Relaxed structures from a DFT study of Al in place of Zn at the 180° domain wall on (10-10) in wurtzite ZnO

They can include metastable forms and reference structures, such as a clean host or a free molecule. Learned potentials proposed many of the starting structures, and made any amorphous part.

The defect with the wall at one place (AlO216Zn215, charge +1), relaxed in r2SCAN+rVV10:
432
Lattice="15.5852 0 0 0 12.9039 0 0.0026 1.6118 25.273" pbc="T T T"
O 2.932 2.338 0.968
Zn 4.959 2.339 0.987
O 8.127 2.338 0.972
Zn 10.152 2.339 0.994
O 13.325 2.338 0.974
Zn 15.351 2.34 0.986
O 2.93 5.564 0.965
Zn 4.957 5.564 0.986
O 8.126 5.564 0.972
Zn 10.152 5.565 0.993
O 13.325 5.564 0.971
Zn 15.351 5.564 0.985
O 2.929 8.792 0.965
Zn 4.956 8.792 0.986
O 8.126 8.791 0.971
Zn 10.151 8.791 0.994
O 13.326 8.791 0.971
Zn 15.352 8.793 0.985
O 2.932 12.017 0.968
Zn 4.959 12.017 0.987
O 8.127 12.016 0.972
Zn 10.152 12.016 0.995
O 13.325 12.016 0.974
Zn 15.351 12.016 0.987
O 0.359 0.726 1.895
Zn 2.335 0.726 1.884
O 5.552 0.726 1.898
Zn 7.527 0.726 1.885
O 10.749 0.726 1.901
Zn 12.724 0.726 1.886
O 0.359 3.951 1.896
Zn 2.334 3.952 1.884
O 5.551 3.952 1.897
Zn 7.526 3.952 1.885
O 10.749 3.952 1.901
Zn 12.724 3.953 1.886
O 0.358 7.178 1.893
Zn 2.334 7.178 1.88
O 5.55 7.178 1.896
Zn 7.525 7.178 1.883
O 10.749 7.178 1.9
Zn 12.724 7.178 1.884
O 0.359 10.404 1.897
Zn 2.335 10.404 1.884
O 5.551 10.404 1.898
Zn 7.526 10.403 1.885
O 10.749 10.403 1.901
Zn 12.723 10.403 1.886
O 2.95 0.727 3.755
Zn 4.92 0.727 3.767
O 8.145 0.727 3.756
Zn 10.115 0.727 3.769
O 13.342 0.727 3.756
Zn 15.312 0.727 3.766
O 2.95 3.953 3.755
Zn 4.92 3.953 3.767
O 8.144 3.953 3.756
Zn 10.114 3.953 3.769
O 13.342 3.953 3.756
Zn 15.312 3.954 3.767
O 2.949 7.18 3.752
Zn 4.919 7.179 3.766
O 8.144 7.179 3.755
Zn 10.114 7.179 3.768
O 13.342 7.18 3.754
Zn 15.312 7.18 3.764
O 2.95 10.405 3.755
Zn 4.92 10.405 3.768
O 8.144 10.404 3.756
Zn 10.114 10.405 3.77
O 13.342 10.404 3.756
Zn 15.312 10.404 3.767
O 0.354 2.34 4.689
Zn 2.324 2.34 4.68
O 5.547 2.34 4.689
Zn 7.517 2.34 4.679
O 10.744 2.34 4.689
Zn 12.714 2.341 4.678
O 0.354 5.567 4.688
Zn 2.323 5.567 4.679
O 5.547 5.566 4.689
Zn 7.517 5.567 4.679
O 10.743 5.566 4.689
Zn 12.713 5.567 4.677
O 0.353 8.792 4.691
Zn 2.323 8.792 4.68
O 5.546 8.791 4.691
Zn 7.516 8.792 4.68
O 10.743 8.792 4.689
Zn 12.713 8.792 4.678
O 0.354 12.018 4.689
Zn 2.324 12.018 4.68
O 5.547 12.018 4.69
Zn 7.517 12.018 4.68
O 10.744 12.018 4.689
Zn 12.714 12.018 4.678
O 2.956 2.339 6.548
O 8.15 2.339 6.546
O 13.349 2.338 6.545
O 2.955 5.566 6.547
O 8.15 5.565 6.545
O 13.349 5.565 6.544
O 2.954 8.79 6.549
O 8.15 8.79 6.547
O 13.349 8.79 6.545
O 2.955 12.016 6.548
O 8.151 12.016 6.546
O 13.349 12.016 6.545
Zn 4.932 2.338 6.563
Zn 10.126 2.338 6.561
Zn 15.324 2.338 6.562
Zn 4.931 5.565 6.563
Zn 10.126 5.565 6.561
Zn 15.323 5.565 6.562
Zn 4.93 8.79 6.565
Zn 10.125 8.79 6.562
Zn 15.324 8.79 6.566
Zn 4.931 12.016 6.564
Zn 10.126 12.016 6.562
Zn 15.324 12.016 6.563
O 0.337 0.725 7.476
Zn 2.364 0.725 7.459
O 5.53 0.725 7.476
Zn 7.557 0.725 7.457
O 10.727 0.725 7.471
Zn 12.753 0.725 7.452
O 0.337 3.952 7.475
Zn 2.365 3.952 7.459
O 5.529 3.952 7.475
Zn 7.557 3.952 7.457
O 10.727 3.951 7.471
Zn 12.753 3.952 7.452
O 0.335 7.176 7.48
Zn 2.362 7.177 7.461
O 5.529 7.177 7.477
Zn 7.555 7.177 7.458
O 10.727 7.177 7.472
Zn 12.753 7.177 7.454
O 0.335 10.404 7.48
Zn 2.362 10.404 7.461
O 5.529 10.403 7.477
Zn 7.556 10.403 7.458
O 10.727 10.403 7.472
Zn 12.753 10.403 7.454
Zn 0.378 0.714 9.434
O 2.403 0.715 9.427
Zn 5.572 0.713 9.436
O 7.598 0.714 9.422
Zn 10.766 0.714 9.43
O 12.794 0.714 9.419
Zn 0.378 3.94 9.434
O 2.403 3.94 9.426
Zn 5.572 3.941 9.435
O 7.598 3.94 9.422
Zn 10.767 3.94 9.43
O 12.794 3.941 9.419
Zn 0.376 7.163 9.441
O 2.402 7.164 9.428
Zn 5.57 7.165 9.438
O 7.597 7.166 9.423
Zn 10.766 7.166 9.431
O 12.794 7.166 9.42
Zn 0.376 10.394 9.441
O 2.402 10.394 9.428
Zn 5.57 10.393 9.438
O 7.597 10.393 9.423
Zn 10.767 10.391 9.431
O 12.794 10.393 9.42
Zn 3.007 2.328 10.331
Zn 8.199 2.327 10.327
O 10.175 2.327 10.347
Zn 13.394 2.327 10.32
Zn 3.003 5.552 10.335
Zn 8.199 5.553 10.328
O 10.175 5.552 10.348
Zn 13.394 5.554 10.323
Zn 3.003 8.779 10.332
Zn 8.197 8.779 10.328
O 10.174 8.779 10.347
Zn 13.395 8.779 10.324
Zn 3.003 12.007 10.335
Zn 8.199 12.005 10.328
O 10.175 12.005 10.348
Zn 13.394 12.005 10.324
O 4.982 2.327 10.355
O 15.37 2.327 10.355
O 15.371 5.548 10.362
O 4.978 5.551 10.356
O 4.978 8.779 10.354
O 15.37 8.779 10.356
O 4.978 12.006 10.356
O 15.371 12.01 10.363
Zn 0.432 2.325 12.205
O 2.397 2.325 12.215
Zn 5.626 2.325 12.212
O 7.595 2.325 12.209
Zn 10.814 2.325 12.204
O 12.786 2.325 12.201
Zn 0.423 5.545 12.22
O 2.39 5.546 12.217
Zn 5.622 5.549 12.214
O 7.591 5.548 12.208
Zn 10.815 5.553 12.205
O 12.786 5.55 12.205
Zn 0.423 8.777 12.215
O 2.391 8.777 12.212
Zn 5.618 8.777 12.213
O 7.587 8.777 12.207
Zn 10.812 8.777 12.205
O 12.783 8.777 12.203
Zn 0.423 12.01 12.221
O 2.391 12.008 12.217
Zn 5.621 12.005 12.214
O 7.59 12.006 12.208
Zn 10.815 12.002 12.205
O 12.786 12.005 12.206
Zn 3.027 3.937 13.135
O 4.995 3.935 13.149
Zn 8.222 3.938 13.131
O 10.197 3.938 13.141
Zn 13.408 3.938 13.118
Zn 3.021 7.165 13.132
O 4.992 7.162 13.144
Zn 8.215 7.164 13.129
O 10.188 7.164 13.136
Zn 13.408 7.166 13.124
O 15.382 7.16 13.147
Zn 3.021 10.389 13.132
O 4.992 10.392 13.144
Zn 8.214 10.39 13.129
O 10.188 10.391 13.136
Zn 13.409 10.388 13.124
O 15.382 10.394 13.146
Zn 3.026 13.617 13.136
O 4.995 13.619 13.15
Zn 8.222 13.615 13.131
O 10.197 13.616 13.14
Zn 13.409 13.617 13.118
O 15.385 3.922 13.168
O 15.386 13.632 13.168
Zn 0.435 3.947 15.004
O 2.396 3.931 15.014
Zn 5.633 3.935 15.003
O 7.602 3.934 15.003
Zn 10.834 3.94 14.993
O 12.818 3.93 15.001
Zn 0.426 7.167 15.002
O 2.396 7.162 15.004
Zn 5.628 7.163 15.001
O 7.6 7.16 15.001
Zn 10.814 7.166 14.993
O 12.789 7.165 14.995
Zn 0.426 10.387 15.002
O 2.396 10.391 15.004
Zn 5.629 10.39 15.001
O 7.6 10.393 15.001
Zn 10.814 10.387 14.992
O 12.79 10.389 14.995
Zn 0.435 13.608 15.006
O 2.396 13.622 15.014
Zn 5.633 13.618 15.004
O 7.602 13.619 15.003
Zn 10.834 13.614 14.992
O 12.818 13.625 15.001
Zn 3.034 2.325 15.924
O 4.985 2.325 15.95
Zn 8.246 2.325 15.921
O 10.219 2.325 15.929
Zn 13.415 2.326 15.926
O 5.002 5.546 15.934
Zn 8.233 5.549 15.927
O 10.21 5.547 15.932
O 15.388 5.542 15.939
Zn 3.036 5.558 15.924
Zn 13.413 5.561 15.919
Zn 3.029 8.777 15.927
O 4.999 8.776 15.933
Zn 8.222 8.777 15.926
O 10.196 8.777 15.931
Zn 13.413 8.777 15.922
O 15.386 8.777 15.941
Zn 3.036 11.996 15.924
O 5.001 12.006 15.934
Zn 8.234 12.004 15.926
O 10.21 12.007 15.932
Zn 13.412 11.994 15.918
O 15.388 12.012 15.94
O 15.45 2.325 16.1
Al 0.436 2.325 17.792
O 2.227 2.325 17.791
Zn 5.667 2.325 17.793
O 7.626 2.325 17.79
Zn 10.827 2.325 17.791
O 12.814 2.325 17.789
O 2.397 5.538 17.791
Zn 5.634 5.547 17.794
O 7.604 5.545 17.791
O 12.821 5.543 17.795
Zn 0.434 5.551 17.788
Zn 10.835 5.554 17.792
Zn 0.425 8.776 17.801
O 2.396 8.777 17.792
Zn 5.63 8.777 17.794
O 7.601 8.777 17.792
Zn 10.819 8.776 17.791
O 12.796 8.776 17.79
Zn 0.435 11.998 17.787
O 2.396 12.015 17.791
Zn 5.634 12.006 17.794
O 7.604 12.008 17.791
Zn 10.835 11.999 17.791
O 12.82 12.01 17.794
O 15.45 3.792 18.636
O 15.45 13.761 18.636
Zn 3.034 3.942 18.721
O 4.985 3.922 18.712
Zn 8.247 3.942 18.723
O 10.221 3.938 18.723
Zn 13.411 3.936 18.721
O 15.392 7.142 18.723
Zn 3.032 7.164 18.717
O 5 7.158 18.719
Zn 8.228 7.163 18.72
O 10.203 7.161 18.721
Zn 13.414 7.17 18.727
Zn 3.032 10.389 18.718
O 5 10.395 18.719
Zn 8.228 10.39 18.719
O 10.204 10.393 18.721
Zn 13.413 10.383 18.726
O 15.391 10.411 18.724
Zn 3.034 13.612 18.721
O 4.985 13.631 18.712
Zn 8.247 13.612 18.722
O 10.22 13.615 18.723
Zn 13.413 13.617 18.719
Zn 0.432 3.93 20.595
O 2.394 3.93 20.567
Zn 5.631 3.936 20.583
O 7.601 3.935 20.575
Zn 10.83 3.939 20.594
O 12.816 3.938 20.573
Zn 0.433 7.169 20.594
O 2.401 7.161 20.577
Zn 5.626 7.163 20.587
O 7.598 7.161 20.579
Zn 10.813 7.165 20.592
O 12.789 7.165 20.582
Zn 0.433 10.385 20.594
O 2.401 10.393 20.577
Zn 5.626 10.39 20.587
O 7.599 10.392 20.579
Zn 10.812 10.388 20.592
O 12.788 10.389 20.582
Zn 0.432 13.624 20.591
O 2.394 13.624 20.567
Zn 5.631 13.618 20.583
O 7.601 13.618 20.575
Zn 10.83 13.614 20.593
O 12.816 13.616 20.572
Zn 3.036 2.325 21.516
O 4.998 2.325 21.507
Zn 8.232 2.325 21.508
O 10.206 2.325 21.512
Zn 13.411 2.325 21.524
O 15.383 2.325 21.5
Zn 3.031 5.549 21.505
O 4.996 5.545 21.504
Zn 8.226 5.549 21.509
O 10.197 5.547 21.514
O 15.385 5.537 21.484
Zn 13.412 5.559 21.516
Zn 3.031 8.777 21.506
O 4.998 8.777 21.509
Zn 8.219 8.777 21.51
O 10.189 8.777 21.515
Zn 13.411 8.777 21.515
O 15.382 8.777 21.51
Zn 3.031 12.005 21.504
O 4.996 12.009 21.504
Zn 8.226 12.004 21.509
O 10.197 12.007 21.514
Zn 13.412 11.995 21.514
O 15.385 12.018 21.484
Zn 0.408 2.326 23.393
O 2.381 2.326 23.363
Zn 5.61 2.326 23.389
O 7.585 2.326 23.364
Zn 10.796 2.326 23.399
O 12.773 2.326 23.372
O 2.381 5.548 23.357
Zn 0.406 5.55 23.381
Zn 5.606 5.552 23.387
O 7.582 5.551 23.366
Zn 10.797 5.553 23.396
O 12.776 5.551 23.368
Zn 0.41 8.778 23.393
O 2.384 8.778 23.363
Zn 5.604 8.778 23.391
O 7.579 8.778 23.369
Zn 10.796 8.779 23.395
O 12.773 8.778 23.371
Zn 0.406 12.007 23.379
O 2.381 12.008 23.357
Zn 5.606 12.005 23.386
O 7.581 12.005 23.366
Zn 10.798 12.003 23.396
O 12.776 12.005 23.367
Zn 2.977 3.94 24.284
O 5.002 3.938 24.291
Zn 8.172 3.939 24.287
O 10.199 3.94 24.3
Zn 13.362 3.94 24.291
O 15.39 3.94 24.288
Zn 2.975 7.163 24.279
O 5 7.163 24.291
Zn 8.171 7.165 24.286
O 10.198 7.166 24.299
Zn 13.362 7.166 24.288
O 15.391 7.161 24.287
Zn 2.974 10.394 24.279
O 5 10.394 24.291
Zn 8.17 10.391 24.286
O 10.198 10.392 24.299
Zn 13.363 10.391 24.288
O 15.392 10.397 24.286
Zn 2.977 13.616 24.284
O 5.002 13.619 24.292
Zn 8.172 13.616 24.287
O 10.199 13.617 24.3
Zn 13.362 13.615 24.291
O 15.389 13.617 24.289

The defect with the wall at one place (AlO216Zn215, charge +1), relaxed in r2SCAN+rVV10:
432
Lattice="15.5852 0 0 0 12.9039 0 0.0026 1.6118 25.273" pbc="T T T"
O 2.952 2.33 0.981
Zn 4.98 2.331 0.993
O 8.15 2.33 0.984
Zn 10.177 2.33 0.999
O 13.345 2.329 0.989
Zn 15.371 2.329 1.003
O 2.952 5.558 0.981
Zn 4.98 5.557 0.993
O 8.151 5.557 0.984
Zn 10.178 5.558 0.999
O 13.345 5.559 0.99
Zn 15.371 5.56 1.003
O 2.952 8.782 0.98
Zn 4.98 8.782 0.991
O 8.149 8.783 0.983
Zn 10.175 8.782 0.997
O 13.344 8.784 0.988
Zn 15.37 8.783 0.996
O 2.952 12.01 0.979
Zn 4.98 12.009 0.991
O 8.149 12.009 0.983
Zn 10.175 12.009 0.997
O 13.344 12.008 0.987
Zn 15.369 12.01 0.996
O 0.375 0.713 1.925
Zn 2.352 0.718 1.885
O 5.571 0.717 1.909
Zn 7.548 0.718 1.889
O 10.768 0.716 1.918
Zn 12.744 0.717 1.896
O 0.376 3.944 1.918
Zn 2.352 3.944 1.885
O 5.573 3.944 1.908
Zn 7.549 3.944 1.889
O 10.769 3.943 1.915
Zn 12.744 3.944 1.893
O 0.376 7.175 1.925
Zn 2.353 7.17 1.885
O 5.571 7.17 1.909
Zn 7.548 7.17 1.889
O 10.769 7.171 1.917
Zn 12.744 7.171 1.897
O 0.377 10.396 1.917
Zn 2.353 10.396 1.881
O 5.571 10.396 1.909
Zn 7.548 10.396 1.888
O 10.765 10.396 1.917
Zn 12.739 10.396 1.892
O 2.96 0.717 3.767
Zn 4.932 0.719 3.766
O 8.156 0.715 3.769
Zn 10.125 0.716 3.775
O 13.356 0.713 3.779
Zn 15.324 0.711 3.783
O 2.963 3.944 3.764
Zn 4.934 3.944 3.767
O 8.159 3.944 3.768
Zn 10.128 3.944 3.774
O 13.355 3.944 3.773
Zn 15.324 3.944 3.777
O 2.96 7.172 3.767
Zn 4.932 7.168 3.767
O 8.156 7.172 3.769
Zn 10.125 7.172 3.775
O 13.355 7.175 3.779
Zn 15.324 7.178 3.783
O 2.961 10.396 3.763
Zn 4.933 10.396 3.766
O 8.152 10.396 3.77
Zn 10.12 10.396 3.773
O 13.349 10.396 3.776
Zn 15.313 10.396 3.766
O 0.364 2.327 4.709
Zn 2.338 2.333 4.686
O 5.558 2.33 4.697
Zn 7.532 2.331 4.69
O 10.753 2.329 4.705
Zn 12.725 2.332 4.693
O 0.364 5.561 4.708
Zn 2.337 5.555 4.685
O 5.558 5.557 4.697
Zn 7.532 5.557 4.69
O 10.754 5.559 4.705
Zn 12.725 5.557 4.693
O 0.36 8.8 4.73
Zn 2.337 8.784 4.679
O 5.549 8.783 4.702
Zn 7.525 8.783 4.692
O 10.751 8.786 4.711
Zn 12.72 8.784 4.698
O 0.361 11.992 4.73
Zn 2.337 12.008 4.679
O 5.549 12.009 4.702
Zn 7.525 12.009 4.692
O 10.751 12.006 4.711
Zn 12.72 12.008 4.697
O 2.957 2.331 6.557
Zn 4.932 2.333 6.554
O 8.145 2.327 6.562
Zn 10.117 2.33 6.562
O 13.349 2.329 6.565
Zn 15.319 2.334 6.564
O 2.957 5.556 6.556
Zn 4.932 5.554 6.554
O 8.145 5.56 6.562
Zn 10.117 5.557 6.561
O 13.349 5.558 6.565
Zn 15.319 5.554 6.563
O 2.927 8.791 6.563
Zn 4.912 8.781 6.554
O 8.143 8.787 6.564
Zn 10.113 8.785 6.565
O 13.35 8.789 6.576
Zn 15.312 8.777 6.569
O 2.927 12 6.562
Zn 4.912 12.011 6.554
O 8.143 12.005 6.564
Zn 10.113 12.006 6.565
O 13.35 12.002 6.576
Zn 15.311 12.016 6.567
O 0.357 0.709 7.501
Zn 2.332 0.728 7.48
O 5.535 0.714 7.494
Zn 7.512 0.716 7.488
O 10.744 0.714 7.495
Zn 12.709 0.724 7.485
O 0.359 3.944 7.502
Zn 2.333 3.944 7.483
O 5.55 3.944 7.492
Zn 7.524 3.944 7.487
O 10.746 3.943 7.494
Zn 12.716 3.944 7.488
O 0.358 7.178 7.501
Zn 2.332 7.16 7.479
O 5.536 7.173 7.493
Zn 7.512 7.171 7.488
O 10.744 7.173 7.495
Zn 12.709 7.163 7.485
Zn 2.334 10.396 7.488
O 5.525 10.396 7.49
Zn 7.499 10.396 7.483
O 10.76 10.396 7.511
Zn 12.711 10.396 7.487
O 0.296 10.395 7.662
Zn 15.311 0.718 9.35
Zn 15.311 7.164 9.347
O 2.924 0.709 9.356
Zn 4.91 0.721 9.353
O 8.142 0.712 9.352
Zn 10.111 0.714 9.355
O 13.349 0.704 9.352
O 2.949 3.942 9.351
Zn 4.926 3.943 9.352
O 8.144 3.943 9.353
Zn 10.116 3.943 9.355
O 13.35 3.943 9.353
Zn 15.32 3.942 9.362
O 2.925 7.176 9.355
Zn 4.911 7.165 9.353
O 8.142 7.174 9.352
Zn 10.111 7.172 9.354
O 13.349 7.182 9.352
O 2.932 10.395 9.35
Zn 4.919 10.395 9.353
O 8.12 10.395 9.351
Zn 10.078 10.395 9.354
O 13.519 10.395 9.353
Al 15.309 10.395 9.354
O 0.296 8.927 10.197
O 0.295 11.862 10.198
O 0.354 2.308 10.284
Zn 2.331 2.336 10.287
O 5.542 2.327 10.282
Zn 7.517 2.329 10.28
O 10.746 2.325 10.28
Zn 12.714 2.331 10.278
Zn 2.333 5.549 10.287
O 0.355 5.577 10.285
O 5.542 5.559 10.281
Zn 7.518 5.557 10.28
O 10.745 5.561 10.279
Zn 12.714 5.555 10.278
Zn 2.333 8.783 10.28
O 5.526 8.781 10.284
Zn 7.499 8.778 10.283
O 10.761 8.797 10.272
Zn 12.711 8.778 10.282
Zn 2.332 12.006 10.282
O 5.526 12.009 10.284
Zn 7.499 12.012 10.283
O 10.76 11.992 10.273
Zn 12.711 12.013 10.283
O 2.958 2.331 12.143
O 8.148 2.327 12.14
Zn 10.12 2.329 12.148
O 13.345 2.327 12.137
O 2.958 5.555 12.143
O 8.148 5.558 12.14
Zn 10.12 5.556 12.148
O 13.346 5.559 12.137
O 2.93 8.782 12.132
O 8.147 8.784 12.136
Zn 10.116 8.784 12.144
O 13.353 8.791 12.128
O 2.931 12.007 12.133
O 8.146 12.005 12.136
Zn 10.116 12.005 12.145
O 13.353 12 12.128
Zn 4.934 2.332 12.153
Zn 15.313 2.336 12.155
Zn 4.934 5.554 12.153
Zn 15.313 5.551 12.155
Zn 4.916 8.78 12.154
Zn 15.315 8.79 12.151
Zn 4.916 12.009 12.154
Zn 15.314 12 12.155
O 0.362 7.184 13.044
O 0.362 13.607 13.045
O 0.365 3.943 13.071
Zn 2.336 3.943 13.076
O 5.559 3.943 13.076
Zn 7.529 3.943 13.07
O 10.749 3.943 13.069
Zn 12.715 3.943 13.066
Zn 2.335 7.161 13.075
O 5.55 7.173 13.074
Zn 7.522 7.17 13.07
O 10.751 7.174 13.065
Zn 12.717 7.171 13.065
O 0.364 10.395 13.061
Zn 2.335 10.394 13.084
O 5.542 10.395 13.072
Zn 7.515 10.394 13.068
O 10.75 10.395 13.067
Zn 12.712 10.395 13.076
Zn 2.335 13.629 13.076
O 5.55 13.617 13.075
Zn 7.521 13.619 13.07
O 10.751 13.615 13.065
Zn 12.716 13.619 13.065
O 2.976 3.943 14.931
O 8.169 3.943 14.929
O 13.364 3.943 14.922
O 2.973 7.17 14.927
O 8.167 7.17 14.926
Zn 10.143 7.17 14.947
O 13.368 7.173 14.918
Zn 15.342 7.172 14.94
O 2.976 10.395 14.931
O 8.163 10.395 14.924
Zn 10.139 10.394 14.95
O 13.367 10.395 14.923
O 2.973 13.62 14.928
O 8.167 13.62 14.926
Zn 10.142 13.62 14.948
O 13.367 13.617 14.917
Zn 15.342 13.618 14.941
Zn 4.953 3.942 14.956
Zn 10.144 3.942 14.951
Zn 15.338 3.943 14.954
Zn 4.951 7.168 14.957
Zn 4.954 10.395 14.959
Zn 15.341 10.394 14.953
Zn 4.951 13.622 14.957
O 0.358 2.325 15.847
Zn 2.386 2.331 15.848
Zn 7.578 2.329 15.846
Zn 12.774 2.328 15.839
O 0.358 5.561 15.847
Zn 2.387 5.556 15.848
Zn 7.579 5.556 15.846
Zn 12.774 5.558 15.839
O 0.36 8.781 15.849
Zn 7.578 8.781 15.847
Zn 12.772 8.781 15.844
O 0.359 12.008 15.849
Zn 7.578 12.008 15.847
Zn 12.772 12.008 15.844
O 5.551 2.329 15.861
O 10.748 2.327 15.852
O 5.551 5.556 15.86
O 10.748 5.558 15.852
Zn 2.387 8.781 15.851
O 5.55 8.781 15.861
O 10.747 8.782 15.852
Zn 2.387 12.008 15.851
O 5.55 12.008 15.861
O 10.747 12.006 15.853
Zn 0.397 2.329 17.819
O 2.423 2.33 17.804
Zn 5.596 2.33 17.827
O 7.622 2.33 17.805
Zn 10.791 2.33 17.82
O 12.819 2.329 17.798
Zn 0.397 5.558 17.818
O 2.423 5.557 17.804
Zn 5.596 5.556 17.827
O 7.622 5.556 17.805
Zn 10.791 5.556 17.82
O 12.818 5.557 17.798
Zn 0.397 8.781 17.82
O 2.423 8.782 17.806
Zn 5.595 8.781 17.828
O 7.621 8.781 17.806
Zn 10.788 8.781 17.821
O 12.815 8.781 17.802
Zn 0.397 12.008 17.82
O 2.423 12.008 17.806
Zn 5.596 12.008 17.828
O 7.622 12.008 17.805
Zn 10.788 12.007 17.821
O 12.816 12.008 17.801
Zn 3.025 3.943 18.716
O 5 3.943 18.734
Zn 8.223 3.943 18.717
O 10.199 3.943 18.73
Zn 13.415 3.943 18.713
O 15.391 3.943 18.727
Zn 3.025 7.168 18.719
O 4.999 7.168 18.735
Zn 8.222 7.168 18.718
O 10.197 7.168 18.732
Zn 13.413 7.168 18.717
O 15.389 7.169 18.731
Zn 3.024 10.395 18.719
O 4.999 10.395 18.734
Zn 8.221 10.394 18.718
O 10.196 10.394 18.731
Zn 13.413 10.395 18.716
O 15.389 10.395 18.729
Zn 3.025 13.622 18.718
O 5 13.621 18.735
Zn 8.222 13.621 18.718
O 10.198 13.621 18.731
Zn 13.414 13.621 18.716
O 15.389 13.621 18.73
Zn 0.437 3.944 20.598
O 2.407 3.943 20.587
Zn 5.635 3.943 20.603
O 7.605 3.943 20.588
Zn 10.83 3.943 20.601
O 12.801 3.944 20.586
Zn 0.437 7.168 20.601
O 2.407 7.169 20.589
Zn 5.635 7.168 20.604
O 7.605 7.168 20.59
Zn 10.829 7.168 20.602
O 12.8 7.168 20.589
Zn 0.437 10.395 20.6
O 2.407 10.395 20.589
Zn 5.634 10.395 20.603
O 7.604 10.394 20.59
Zn 10.829 10.394 20.601
O 12.799 10.395 20.588
Zn 0.437 13.621 20.6
O 2.407 13.621 20.588
Zn 5.635 13.621 20.603
O 7.605 13.621 20.589
Zn 10.829 13.621 20.601
O 12.799 13.621 20.588
Zn 3.036 2.331 21.51
O 5.006 2.33 21.523
Zn 8.233 2.33 21.512
O 10.203 2.33 21.524
Zn 13.426 2.331 21.512
O 15.396 2.331 21.522
Zn 3.036 5.555 21.512
O 5.006 5.556 21.524
Zn 8.233 5.555 21.513
O 10.204 5.555 21.525
Zn 13.426 5.555 21.514
O 15.396 5.555 21.525
Zn 3.035 8.782 21.512
O 5.005 8.782 21.523
Zn 8.233 8.781 21.513
O 10.203 8.782 21.524
Zn 13.425 8.782 21.513
O 15.395 8.782 21.523
Zn 3.036 12.008 21.511
O 5.006 12.008 21.523
Zn 8.232 12.008 21.512
O 10.203 12.008 21.523
Zn 13.425 12.008 21.512
O 15.395 12.008 21.523
Zn 0.426 2.331 23.396
O 2.401 2.331 23.377
Zn 5.625 2.331 23.396
O 7.6 2.331 23.38
Zn 10.819 2.33 23.397
O 12.795 2.331 23.381
Zn 0.426 5.556 23.4
O 2.401 5.556 23.379
Zn 5.625 5.556 23.397
O 7.6 5.556 23.381
Zn 10.82 5.556 23.399
O 12.796 5.556 23.383
Zn 0.426 8.781 23.397
O 2.401 8.782 23.378
Zn 5.624 8.782 23.396
O 7.599 8.781 23.38
Zn 10.819 8.782 23.398
O 12.795 8.782 23.382
Zn 0.426 12.008 23.396
O 2.401 12.008 23.378
Zn 5.624 12.008 23.395
O 7.599 12.008 23.38
Zn 10.818 12.008 23.397
O 12.794 12.008 23.381
Zn 2.997 3.943 24.288
O 5.023 3.943 24.306
Zn 8.195 3.943 24.292
O 10.222 3.943 24.311
Zn 13.389 3.942 24.296
O 15.416 3.942 24.315
Zn 2.996 7.169 24.288
O 5.022 7.169 24.306
Zn 8.195 7.169 24.292
O 10.221 7.169 24.311
Zn 13.388 7.17 24.296
O 15.415 7.17 24.315
Zn 2.996 10.395 24.287
O 5.022 10.395 24.305
Zn 8.193 10.395 24.291
O 10.22 10.395 24.31
Zn 13.386 10.395 24.294
O 15.413 10.395 24.31
Zn 2.997 13.622 24.286
O 5.023 13.621 24.305
Zn 8.193 13.621 24.29
O 10.22 13.621 24.31
Zn 13.386 13.621 24.293
O 15.413 13.622 24.31
